Relaxed structures: amorphous SiO2/HfO2 with an oxide layer of 50% Ge and 50% Po

Each slab has the added oxide between SiO2 below and HfO2 above. Learned potentials melted, quenched and relaxed it. DFT then relaxed only its middle, for up to 12 steps.

A slab (Ge4Hf24O112Po4Si24), relaxed in r2SCAN:
168
Lattice="10.5 0 0 0 10.5 0 0 0 29" pbc="T T F"
O 3.967 4.629 5.046
O 3.258 1.998 5.282
O 1.226 3.705 5.338
O 4.621 7.228 5.379
Si 2.859 3.557 5.641
O 6.643 5.344 5.709
Si 5.016 5.669 5.793
O 6.356 9.007 6.044
O 9.648 1.973 6.11
O 9.304 4.615 6.089
O 8.404 7.239 6.147
O 3.869 9.921 6.098
Si 10.417 3.417 6.32
Si 4.815 8.59 6.313
O 8.76 9.915 6.271
Si 3.644 0.997 6.528
Si 8.084 5.656 6.474
Si 7.81 8.662 6.676
Si 8.967 0.831 7.059
O 5.014 1.647 7.117
O 2.965 3.715 7.253
O 4.716 5.544 7.371
O 7.546 1.38 7.617
O 2.458 1.23 7.67
O 0.539 3.223 7.839
O 4.599 8.04 7.843
O 2.336 6.853 8.027
O 8.011 5.58 8.103
Si 2.073 2.758 8.205
Si 6.07 1.26 8.264
Si 3.93 6.607 8.269
O 7.625 8.585 8.309
O 9.85 0.458 8.353
O 5.637 10.237 8.632
O 10.43 6.488 8.827
O 0.984 8.976 8.918
Si 1.22 7.391 9.07
Si 9.083 5.73 9.332
O 5.894 2.285 9.479
Si 6.727 9.312 9.459
Si 0.241 10.281 9.504
O 2.532 3.195 9.653
O 4.049 6.226 9.835
O 9.633 4.352 10.011
O 1.298 0.85 10.141
O 7.474 0.028 10.221
O 8.351 6.536 10.496
O 1.736 7.22 10.612
O 6.389 8.233 10.63
O 9.834 9.893 10.831
O 9.119 1.917 10.914
Si 6.048 2.968 10.922
O 7.358 3.883 10.993
Si 3.123 3.527 11.094
Si 3.018 6.369 11.092
Si 8.92 3.499 11.188
O 4.699 3.814 11.17
Si 8.62 0.421 11.271
Si 7.349 7.225 11.546
Si 1.919 0.864 11.64
O 2.482 4.918 11.611
O 2.856 10.054 11.767
O 2.708 2.248 11.98
O 6.162 1.933 12.115
O 6.393 6.084 12.256
O 3.785 7.123 12.288
O 8.311 7.976 12.604
O 9.463 3.782 12.688
O 8.06 0.337 12.789
O 0.762 0.823 12.802
O 0.132 6.263 13.219
Si 6.622 0.98 13.331
Ge 5.056 6.395 13.346
Po 10.209 8.232 13.443
O 5.4 10.449 13.434
Po 3.663 9.411 13.574
O 5.637 7.955 13.935
Po 10.34 4.599 14.341
Si 1.196 0.919 14.378
O 2.773 0.53 14.462
O 4.14 5.599 14.566
O 1.856 8.066 14.566
O 6.794 1.739 14.727
O 8.628 5.327 15.093
O 9.166 8.137 15.12
O 1.018 2.337 15.156
O 0.261 10.472 15.281
Ge 5.983 8.211 15.661
O 6.964 9.589 15.851
Po 3.572 3.592 15.974
O 2.01 5.074 15.964
O 6.337 6.557 16.079
Hf 2.56 7.127 16.177
O 4.307 8.541 16.167
Hf 6.568 0.936 16.564
O 4.518 1.205 16.561
Ge 7.758 5.708 16.574
O 0.543 6.854 16.709
Ge 9.797 8.053 16.746
Hf 0.183 1.259 16.928
O 8.544 1.373 17.027
O 4.939 4.411 17.119
O 10.242 3.341 17.38
O 7.632 4.274 17.49
O 8.474 7.101 17.513
O 2.357 8.644 17.602
O 9.877 9.543 17.618
O 2.543 3.379 17.719
O 2.017 0.862 17.814
Hf 3.755 10.209 17.762
Hf 0.961 4.832 18.151
O 5.835 10.133 18.159
O 6.415 2.217 18.398
O 2.541 6.139 18.427
Hf 8.632 2.611 18.672
Hf 5.874 4.26 18.909
O 10.31 1.333 19
O 10.1 5.878 19.146
O 6.581 6.072 19.201
Hf 2.556 2.302 19.404
Hf 2.361 7.79 19.448
O 3.971 0.847 19.518
Hf 9.533 10.054 19.549
Hf 8.378 6.663 19.672
Hf 5.984 0.74 19.783
O 7.975 0.834 19.822
O 1.056 3.649 19.846
O 3.976 8.764 19.824
O 4.212 3.524 19.913
O 8.055 8.646 19.893
O 7.683 3.797 20.003
O 0.678 8.875 19.988
O 2.453 2.178 21.591
O 5.95 2.18 21.59
O 9.448 2.178 21.587
O 2.453 7.428 21.59
O 5.946 7.429 21.591
O 9.451 7.427 21.587
O 2.454 4.705 21.782
O 5.947 4.706 21.784
O 9.452 4.703 21.782
O 2.453 9.955 21.783
O 5.949 9.957 21.781
O 9.451 9.955 21.782
Hf 0.703 3.589 22.07
Hf 4.2 3.588 22.074
Hf 7.7 3.589 22.071
Hf 0.701 8.84 22.068
Hf 4.201 8.838 22.072
Hf 7.7 8.84 22.071
Hf 2.453 0.924 23.174
Hf 5.951 0.925 23.173
Hf 9.452 0.927 23.171
Hf 2.453 6.175 23.173
Hf 5.95 6.174 23.175
Hf 9.452 6.175 23.17
O 0.697 2.22 23.544
O 4.205 2.219 23.549
O 7.703 2.219 23.546
O 0.698 7.469 23.54
O 4.201 7.468 23.547
O 7.703 7.466 23.541
O 0.704 5.027 23.597
O 4.199 5.024 23.605
O 7.7 5.025 23.597
O 0.704 10.279 23.595
O 4.202 10.276 23.601
O 7.7 10.277 23.597

A slab (Ge4Hf24O112Po4Si24), relaxed in r2SCAN:
168
Lattice="10.5 0 0 0 10.5 0 0 0 30" pbc="T T F"
O 2.502 4.258 5.386
O 5.231 5.897 5.608
O 10.445 3.09 5.804
Si 3.899 4.96 6.035
O 7.493 2.953 6.229
O 7.966 6.501 6.264
Si 1.437 3.488 6.399
O 4.702 3.563 6.363
Si 9.06 3.06 6.745
Si 6.396 6.218 6.752
O 0.376 6.528 6.777
O 3.147 6.063 7.008
O 2.119 2.193 7.063
Si 6.14 3.351 7.112
Si 9.309 6.097 7.147
O 9.16 4.525 7.389
O 5.918 7.503 7.607
O 6.425 4.864 7.689
Si 1.668 5.991 7.698
O 9.197 1.808 7.778
O 1.319 4.409 7.759
O 5.834 2.175 8.182
O 5.696 10.062 8.346
O 3.481 0.656 8.428
Si 2.323 1.757 8.615
O 9.209 6.753 8.596
Si 5.029 0.92 8.846
Si 6.169 8.598 8.767
O 7.749 8.847 8.958
O 0.892 1.212 9.137
O 1.892 6.64 9.178
Si 9.854 1.72 9.26
O 2.979 2.736 9.682
Si 8.788 7.826 9.692
O 9.821 3.218 9.797
O 5.146 8.354 9.954
O 10.087 8.682 10.157
O 9.212 0.692 10.326
O 5.903 5.626 10.433
O 5.231 1.08 10.507
O 10.413 5.648 10.659
Si 1.477 6.088 10.691
O 2.257 4.722 10.905
Si 9.745 4.22 11.035
O 8.103 7.12 11.015
Si 3.068 3.396 11.133
Si 10.063 10.028 11.092
O 8.178 4.498 11.304
Si 7.197 5.786 11.34
O 4.647 3.776 11.37
Si 4.538 8.24 11.414
O 4.011 6.74 11.514
O 1.067 10.43 11.532
O 3.283 9.167 11.8
Si 4.89 5.408 11.932
Po 6.183 2.092 12.02
O 1.626 6.83 12.158
O 10.383 3.538 12.322
O 2.553 2.533 12.379
O 5.832 8.408 12.374
O 9.24 9.625 12.409
Si 2.073 9.825 12.665
O 6.341 5.631 12.757
O 6.895 0.433 12.872
O 3.75 5.118 13.188
O 4.871 2.045 13.542
Si 2.502 6.123 13.503
O 2.834 0.355 13.633
Po 9.875 8.037 13.577
Ge 6.525 9.404 13.576
Si 3.245 1.911 13.723
O 1.119 9.042 13.752
Hf 10.216 4.035 14.214
O 1.298 5.288 14.196
O 8.453 2.713 14.252
O 3.074 7.337 14.435
O 8.005 8.877 14.414
O 9.073 5.635 14.543
O 5.625 9.086 15.04
O 2.77 2.47 15.14
O 9.873 7.806 15.715
O 0.074 3.031 15.892
O 7.077 4.192 16.032
Si 9.051 6.402 15.972
Hf 4.076 8.047 15.974
Po 8.1 2.395 16.18
O 6.577 0.778 16.297
O 7.54 6.897 16.372
O 4.974 6.384 16.457
Hf 7.461 9.022 16.494
O 3.453 9.947 16.65
Hf 1.789 2.709 16.871
Ge 6.297 5.413 17.034
O 8.941 10.361 17.083
O 2.416 4.618 17.196
O 9.617 5.507 17.168
O 1.149 0.882 17.485
O 5.748 8.904 17.523
Hf 5.116 0.315 17.602
O 2.641 7.671 17.593
O 3.581 1.772 18.131
O 5.304 4.249 18.071
Ge 2.47 5.984 18.193
Hf 2.112 9.878 18.202
O 8.098 3.317 18.583
O 8.119 8.723 18.637
Si 9.288 9.919 18.608
O 0.497 3.261 18.674
O 7.037 5.921 18.715
O 0.228 9.074 18.777
Hf 9.585 4.7 18.955
O 6.168 1.094 19.235
O 1 6.021 19.203
O 3.951 9.798 19.261
O 3.813 6.063 19.391
O 9.25 0.757 19.626
Ge 5.58 5.029 19.604
O 1.87 0.556 20.075
Hf 7.545 2.209 20.083
Po 3.719 1.544 20.188
Hf 0.491 2.079 20.238
Hf 7.544 7.492 20.24
O 9.226 6.234 20.261
Hf 0.357 7.604 20.317
Hf 4.218 7.903 20.285
O 2.307 3.074 20.701
O 5.957 3.58 20.656
O 2.257 8.337 20.702
O 9.376 3.339 20.768
O 5.771 6.371 20.751
O 5.948 8.811 20.782
O 9.229 8.692 20.856
O 0.558 2.244 22.402
O 4.056 2.244 22.402
O 7.558 2.246 22.401
O 0.559 7.494 22.404
O 4.057 7.494 22.405
O 7.561 7.495 22.404
O 0.564 4.771 22.599
O 4.063 4.77 22.598
O 7.563 4.772 22.596
O 0.562 10.02 22.598
O 4.062 10.02 22.598
O 7.562 10.021 22.595
Hf 2.312 3.655 22.888
Hf 5.813 3.657 22.886
Hf 9.313 3.658 22.886
Hf 2.312 8.906 22.89
Hf 5.812 8.908 22.887
Hf 9.312 8.907 22.888
Hf 0.562 0.993 23.986
Hf 4.063 0.993 23.986
Hf 7.563 0.993 23.984
Hf 0.564 6.242 23.988
Hf 4.064 6.24 23.988
Hf 7.564 6.242 23.987
O 2.309 2.285 24.361
O 5.81 2.287 24.357
O 9.31 2.287 24.357
O 2.315 5.094 24.413
O 5.815 5.095 24.412
O 9.314 5.095 24.412
O 2.309 7.535 24.363
O 5.81 7.536 24.36
O 9.312 7.537 24.361
O 2.313 10.344 24.412
O 5.814 10.345 24.411
O 9.312 10.345 24.412

A slab (Ge4Hf24O112Po4Si24), relaxed in r2SCAN:
168
Lattice="10.5 0 0 0 10.5 0 0 0 29" pbc="T T F"
O 4.016 4.548 5.202
O 1.372 5.433 5.321
O 9.2 5.596 5.274
O 5.059 8.904 5.283
O 6.581 5.103 5.408
O 3.246 7.139 5.381
O 7.426 7.683 5.447
O 7.062 10.428 5.52
O 5.934 2.507 5.566
O 8.515 2.015 5.669
O 2.529 9.743 5.66
O 0.161 3.307 5.842
Si 2.9 5.617 5.789
Si 5.436 4.038 5.873
Si 7.759 6.128 5.856
Si 6.535 8.962 5.949
O 0.315 0.647 5.972
Si 0.003 4.905 5.995
Si 3.629 8.592 5.953
Si 7.073 1.446 6.099
Si 9.963 1.967 6.372
Si 1.467 10.311 6.745
O 2.956 5.472 7.415
O 5.168 4.098 7.489
O 7.894 6.068 7.467
O 0.84 8.974 7.463
O 10.377 5.223 7.594
O 3.792 8.636 7.589
O 6.391 8.9 7.588
O 7.075 1.338 7.718
O 2.117 0.875 7.818
O 5.305 6.587 7.948
O 9.82 1.981 7.992
Si 4.356 5.309 8.213
O 4.625 1.343 8.297
Si 5.158 8.145 8.33
Si 9.157 5.873 8.447
Si 10.399 8.756 8.781
O 9.631 7.354 8.919
O 9.359 10.03 8.92
Si 3.146 1.291 9.033
Si 6.121 1.593 9.027
Si 9.64 1.102 9.297
O 8.634 4.703 9.443
O 6.456 3.072 9.673
O 4.061 5.085 9.742
O 2.988 2.692 9.837
O 5.006 8.379 9.883
O 0.968 8.883 10
O 0.503 1.071 10.177
O 8.64 1.993 10.159
O 2.876 0.171 10.291
O 6.333 0.582 10.338
Si 7.945 3.471 10.26
Si 3.11 4.13 10.628
O 1.629 4.754 10.748
Si 1.319 10.292 10.703
O 9.561 6.115 11.615
Si 6.918 0.073 11.799
O 8.261 3.833 11.803
Po 4.357 8.668 11.766
O 8.548 10.342 11.848
O 6.313 5.321 11.921
O 4.125 6.738 12.028
O 6.281 9.068 12.049
O 3.892 4.15 12.069
O 0.793 10.014 12.221
Po 0.273 4.64 12.346
Ge 7.988 5.562 12.51
Si 4.858 5.376 12.634
Si 9.781 10.256 12.923
O 6.41 0.896 13.104
O 7.447 7.054 13.349
O 1.42 5.813 13.555
O 9.954 1.026 13.832
O 9.166 5.085 13.814
O 9.542 8.894 13.838
Po 1.345 7.857 14.055
O 3.345 8.405 14.051
O 4.941 5.459 14.231
Ge 8.052 8.127 14.55
Si 6.338 0.429 14.713
O 6.942 9.41 14.813
O 4.793 0.218 15.175
O 1.594 10.211 15.194
O 9.545 2.889 15.5
Hf 0.355 1.305 15.613
O 7.257 1.4 15.585
O 4.471 3.083 15.632
O 7.355 4.509 15.636
Hf 3.408 9.494 15.836
O 1.785 2.668 15.87
Po 9.311 4.812 15.883
Hf 5.472 4.776 16.022
O 1.412 7.495 15.975
O 8.453 7.357 16.05
Si 3.171 3.029 16.568
O 4.116 7.903 16.876
O 9.787 0.98 17.277
Hf 7.98 2.008 17.328
O 3.306 4.478 17.353
O 6.015 6.08 17.548
O 2.432 9.69 17.679
O 6.087 0.957 17.845
O 3.418 1.92 17.792
O 8.995 3.84 17.771
O 6.175 3.422 17.859
O 9.874 9.017 17.886
Hf 1.162 7.974 17.973
O 6.486 8.58 18.049
Hf 8.362 7.702 18.124
O 10.141 6.448 18.174
Ge 4.975 7.55 18.354
Ge 4.994 2.191 18.609
O 2.254 6.712 18.922
O 8.12 0.981 19.184
Hf 9.911 0.004 19.306
Hf 6.397 4.938 19.339
Hf 2.896 4.983 19.334
Hf 2.697 0.096 19.448
Hf 9.669 4.856 19.38
O 7.975 6.212 19.433
Hf 6.407 10.161 19.389
O 1.057 1.124 19.526
O 4.705 6.214 19.578
O 1.075 4.118 19.712
O 4.596 8.885 19.663
O 4.627 0.943 19.848
O 4.605 3.608 19.788
O 1.122 9.045 19.823
O 8.188 8.996 19.845
O 8.004 3.726 19.957
O 2.838 4.88 21.483
O 6.34 4.882 21.482
O 9.839 4.88 21.482
O 2.837 10.133 21.495
O 6.34 10.132 21.492
O 9.837 10.132 21.497
O 2.839 2.352 21.682
O 6.336 2.353 21.683
O 9.837 2.353 21.683
O 2.838 7.606 21.687
O 6.337 7.605 21.686
O 9.838 7.605 21.687
Hf 1.088 3.467 21.964
Hf 4.588 3.466 21.966
Hf 8.087 3.467 21.965
Hf 1.088 8.72 21.979
Hf 4.589 8.718 21.977
Hf 8.088 8.719 21.978
Hf 2.838 0.883 23.077
Hf 6.337 0.881 23.076
Hf 9.836 0.885 23.078
Hf 2.838 6.128 23.069
Hf 6.337 6.128 23.069
Hf 9.837 6.127 23.069
O 1.087 4.832 23.439
O 4.589 4.832 23.439
O 8.09 4.833 23.439
O 1.088 2.029 23.494
O 4.586 2.026 23.497
O 8.086 2.028 23.495
O 1.088 7.273 23.498
O 4.586 7.272 23.499
O 8.086 7.273 23.498
O 1.089 10.087 23.454
O 4.592 10.084 23.451
O 8.086 10.086 23.453

A slab (Ge4Hf24O112Po4Si24), relaxed in r2SCAN:
168
Lattice="10.5 0 0 0 10.5 0 0 0 30" pbc="T T F"
O 6.726 3.791 5.396
O 4.233 2.712 5.466
O 1.91 1.123 5.856
O 9.252 4.657 5.893
Si 5.255 3.833 6.082
O 4.84 5.424 6.06
O 0.233 6.815 6.21
O 0.331 9.541 6.231
Si 3.357 1.663 6.383
Si 7.985 3.82 6.424
O 4.16 0.255 6.61
O 8.288 2.269 6.743
O 8.543 8.26 6.685
Si 10.364 5.351 6.848
Si 10.164 8.204 6.845
Si 1.011 0.326 6.957
O 1.026 4.237 6.991
O 6.202 9.382 7.084
O 4.175 7.852 7.216
Si 4.406 6.244 7.426
Si 4.647 9.438 7.463
O 10.489 1.35 7.663
O 2.946 2.609 7.664
O 5.408 3.419 7.678
Si 7.622 9.087 7.738
O 7.623 4.59 7.815
O 3.037 5.492 7.817
Si 8.918 1.454 7.981
Si 2.288 4.052 7.992
O 8.337 10.475 8.075
O 1.908 10.267 8.182
O 9.9 5.67 8.38
O 10.433 8.205 8.459
O 5.475 5.844 8.635
Si 6.268 4.406 8.668
O 4.267 9.809 9.005
O 7.386 8.302 9.123
O 8.599 2.178 9.379
Si 10.288 6.881 9.386
O 1.84 4.001 9.542
Si 2.812 10.287 9.514
O 6.68 3.805 10.13
O 1.163 6.5 10.144
O 2.762 1.229 10.281
O 9.124 7.202 10.543
Si 7.816 2.692 10.667
Si 1.816 5.122 10.74
Si 7.709 8.04 10.681
O 2.627 9.199 10.701
O 3.297 5.296 11.333
O 7.753 9.544 11.332
O 6.945 1.563 11.42
O 6.513 7.287 11.526
O 8.935 3.301 11.638
O 5.096 10.231 11.563
Si 2.393 1.579 11.841
O 0.737 4.589 11.833
O 0.782 1.93 11.911
Si 3.665 9.514 11.946
Si 6.64 0.058 11.984
Si 10.424 3.296 12.313
Po 4.779 4.067 12.312
O 3.156 2.807 12.506
O 4.063 8.107 12.586
O 2.762 0.196 12.694
Si 5.468 7.296 12.838
O 5.113 5.792 13.274
O 6.764 10.45 13.575
O 10.205 3.248 13.893
O 5.575 3.277 14.045
Po 0.302 0.1 14.069
O 6.144 7.978 14.111
O 8.59 8.644 14.49
Si 7.096 9.198 14.591
O 9.037 0.942 14.724
O 0.694 8.807 14.772
O 9.756 5.659 15.188
O 1.429 1.062 15.338
Ge 10.467 4.108 15.38
O 4.289 1.359 15.504
Hf 9.865 7.574 15.648
Ge 5.469 2.666 15.693
O 1.645 4.133 15.726
O 6.731 9.674 16.077
O 3.052 9.07 16.18
Ge 8.722 1.622 16.295
O 7.073 2.223 16.255
O 9.687 3.162 16.712
O 4.802 3.838 16.832
O 3.481 6.426 16.752
Po 3.035 0.572 16.896
O 1.029 7.323 16.898
Si 2.595 7.77 17.021
Hf 2.87 4.533 17.191
O 8.867 7.701 17.345
O 9.422 0.493 17.368
Ge 6.218 9.739 17.723
O 4.71 0.006 17.885
O 3.145 2.602 18.333
O 1.181 4.766 18.57
O 2.918 8.071 18.627
O 5.985 8.249 18.673
O 6.032 1.964 18.907
Po 10.005 6.91 18.88
O 7.488 10.212 18.858
O 0.816 1.561 18.962
Hf 10.258 3.341 19.026
O 3.554 5.193 19.047
O 5.991 5.273 19.049
Hf 4.881 3.451 19.243
O 0.277 8.831 19.201
Hf 4.616 6.896 19.339
Hf 9.782 0.167 19.359
O 8.912 4.769 19.457
O 8.861 2.047 19.694
O 8.413 7.21 20.188
O 3.119 10.401 20.222
Hf 7.099 1.447 20.463
Hf 2.222 1.627 20.453
Hf 2.147 5.138 20.548
Hf 7.316 5.348 20.498
Hf 2.012 8.76 20.459
Hf 7.149 8.843 20.495
O 3.419 3.335 20.781
O 3.299 6.997 20.846
O 0.73 3.5 20.863
O 6.286 3.472 20.945
O 0.772 6.758 20.851
O 8.549 10.259 20.933
O 0.74 0.019 20.998
O 5.985 6.997 20.962
O 5.889 10.374 21.019
O 1.897 1.684 22.612
O 7.147 1.686 22.611
O 1.895 5.174 22.613
O 7.146 5.176 22.613
O 1.893 8.675 22.609
O 7.143 8.68 22.608
O 4.62 1.677 22.812
O 9.868 1.678 22.806
O 4.617 5.174 22.812
O 9.867 5.177 22.809
O 4.615 8.672 22.806
O 9.866 8.678 22.8
Hf 0.484 3.427 23.096
Hf 5.734 3.426 23.099
Hf 0.48 6.927 23.092
Hf 5.729 6.924 23.095
Hf 0.481 10.428 23.092
Hf 5.729 10.424 23.093
Hf 3.145 1.674 24.199
Hf 8.395 1.676 24.196
Hf 3.144 5.172 24.201
Hf 8.395 5.177 24.198
Hf 3.142 8.67 24.196
Hf 8.394 8.676 24.192
O 1.85 3.427 24.574
O 4.293 3.422 24.625
O 7.101 3.429 24.575
O 9.543 3.425 24.619
O 1.847 6.924 24.568
O 4.288 6.924 24.623
O 7.099 6.931 24.567
O 9.54 6.93 24.617
O 1.847 10.428 24.566
O 4.287 10.419 24.619
O 7.098 10.43 24.565
O 9.54 10.424 24.617

A slab (Ge4Hf24O112Po4Si24), relaxed in r2SCAN:
168
Lattice="10.5 0 0 0 10.5 0 0 0 30" pbc="T T F"
O 2.177 1.953 5.194
O 4.917 3.121 5.456
O 10.025 1.533 5.612
O 7.594 2.522 5.708
O 1.139 9.95 5.714
O 7.888 10.375 5.841
Si 1.027 1.058 5.972
Si 3.613 2.255 5.967
O 4.228 0.771 6.141
O 7.317 7.693 6.238
Si 8.544 1.323 6.257
Si 6.32 3.353 6.293
O 6.665 4.953 6.3
O 0.892 7.412 6.453
O 9.104 5.886 6.574
O 3.289 8.769 6.592
O 0.946 4.78 6.795
Si 1.653 8.799 6.761
Si 7.343 9.203 6.841
Si 7.544 6.204 6.881
Si 0.102 6.146 7.102
Si 4.272 9.977 7.111
O 5.803 9.532 7.233
O 3.107 3.1 7.267
O 1.308 1.248 7.578
O 6.145 2.661 7.771
Si 2.081 4.221 7.802
O 8.712 1.345 7.901
O 8.376 9.32 8.121
O 3.034 5.487 8.158
O 1.35 9.315 8.303
O 3.615 0.023 8.495
O 7.179 6.339 8.46
Si 2.012 0.276 8.689
O 10.498 6.438 8.682
Si 8.544 0.18 9.025
O 5.183 4.478 9.095
Si 5.924 3.09 9.279
O 1.518 3.761 9.289
Si 4.069 5.567 9.39
O 4.854 6.974 9.556
O 7.088 0.367 9.763
Si 6.454 6.814 9.829
O 9.776 0.207 10.037
O 7.365 3.264 9.973
O 5.108 2.046 10.183
Si 10.176 6.213 10.242
O 2.033 0.542 10.325
O 9.193 4.95 10.291
O 7.08 8.113 10.545
Si 5.871 0.723 10.776
Si 1.896 4.379 10.772
O 3.357 5.088 10.76
Si 7.804 4.474 10.93
O 6.706 5.648 10.926
O 4.684 10.129 10.902
O 9.566 7.486 11.018
O 0.992 5.719 11.051
Si 3.151 10.281 11.47
Po 0.021 1.451 11.586
Si 8.236 8.106 11.709
O 2.588 8.774 11.681
O 1.773 3.238 11.896
O 6.542 1.127 12.22
O 8.448 9.629 12.189
O 8.004 3.992 12.405
O 3.235 0.885 12.635
O 0.526 0.108 12.84
O 7.786 7.242 13.039
Po 2.43 7.247 13.145
Ge 7.294 10.441 13.26
O 9.333 2.007 13.405
O 5.937 9.326 13.5
Hf 2.919 2.564 13.646
O 3.837 4.353 13.623
O 5.064 6.667 13.735
O 0.506 6.789 13.707
Si 8.44 3.352 13.809
Ge 6.403 7.739 14.094
O 2.618 8.76 14.349
O 9.439 4.446 14.494
O 1.297 2.301 14.566
O 7.127 2.87 14.557
Si 4.401 5.439 14.674
O 8.088 0.084 14.802
Hf 10.44 0.803 14.965
Po 9.651 6.352 15.162
O 3.107 6.152 15.349
O 4.203 2.174 15.374
O 0.157 9.254 15.381
O 6.981 7.98 15.696
Si 1.731 9.087 15.704
O 2.096 0.193 15.804
O 5.44 4.95 15.761
Hf 6.097 3.08 16.276
Ge 3.618 0.857 16.397
Hf 6.9 9.975 16.496
O 4.895 10.205 16.459
O 9.803 1.475 16.628
O 0.308 5.852 16.649
O 7.862 4.027 16.834
O 2.263 8.217 16.887
O 7.064 1.463 17.095
Hf 2.861 6.391 17.481
O 2.942 1.55 17.873
O 2.688 4.382 17.855
Hf 8.743 2.513 17.994
O 7.574 9.587 18.213
O 0.18 3.452 18.261
O 5.696 3.595 18.257
Ge 1.888 2.974 18.411
Po 6.814 5.281 18.433
O 4.535 6.906 18.384
O 8.729 6.851 18.516
Hf 10.192 5.52 18.717
O 1.394 6.721 18.87
O 8.476 4.308 19.219
O 4.979 0.454 19.332
O 1.532 9.705 19.297
Hf 6.808 0.138 19.813
Hf 3.02 0.315 19.814
O 8.271 1.644 19.757
O 1.822 2.136 19.941
Hf 4.781 7.461 20.363
Hf 8.476 7.675 20.4
Hf 1.387 8.048 20.416
O 6.61 6.09 20.483
O 6.691 8.745 20.545
O 10.129 6.141 20.622
O 3.405 8.868 20.637
O 3.31 6.157 20.69
O 10.014 8.758 20.661
O 10.227 3.615 21.45
O 6.714 3.512 21.547
O 3.265 3.514 21.611
O 3.253 0.986 21.722
O 6.649 0.976 21.719
O 10.232 1.172 21.843
Hf 8.554 2.5 21.87
Hf 1.409 2.59 21.998
Hf 4.99 2.634 22.101
O 1.458 6.984 22.36
O 4.96 6.983 22.354
O 8.473 6.979 22.358
Hf 3.23 5.449 22.556
Hf 6.735 5.447 22.556
Hf 10.23 5.446 22.558
O 1.463 9.554 23.036
O 4.969 9.555 23.024
O 8.463 9.55 23.039
O 1.479 4.46 23.055
O 4.98 4.463 23.053
O 8.479 4.457 23.064
Hf 3.21 0.155 23.573
Hf 6.711 0.154 23.585
Hf 10.209 0.152 23.584
O 1.469 1.49 23.738
O 4.967 1.49 23.741
O 8.47 1.486 23.756
Hf 1.466 7.886 24.165
Hf 4.967 7.891 24.16
Hf 8.469 7.883 24.166
O 3.219 6.636 24.297
O 6.72 6.638 24.294
O 10.22 6.632 24.303
O 3.222 9.077 24.876
O 6.709 9.075 24.885
O 10.215 9.072 24.885
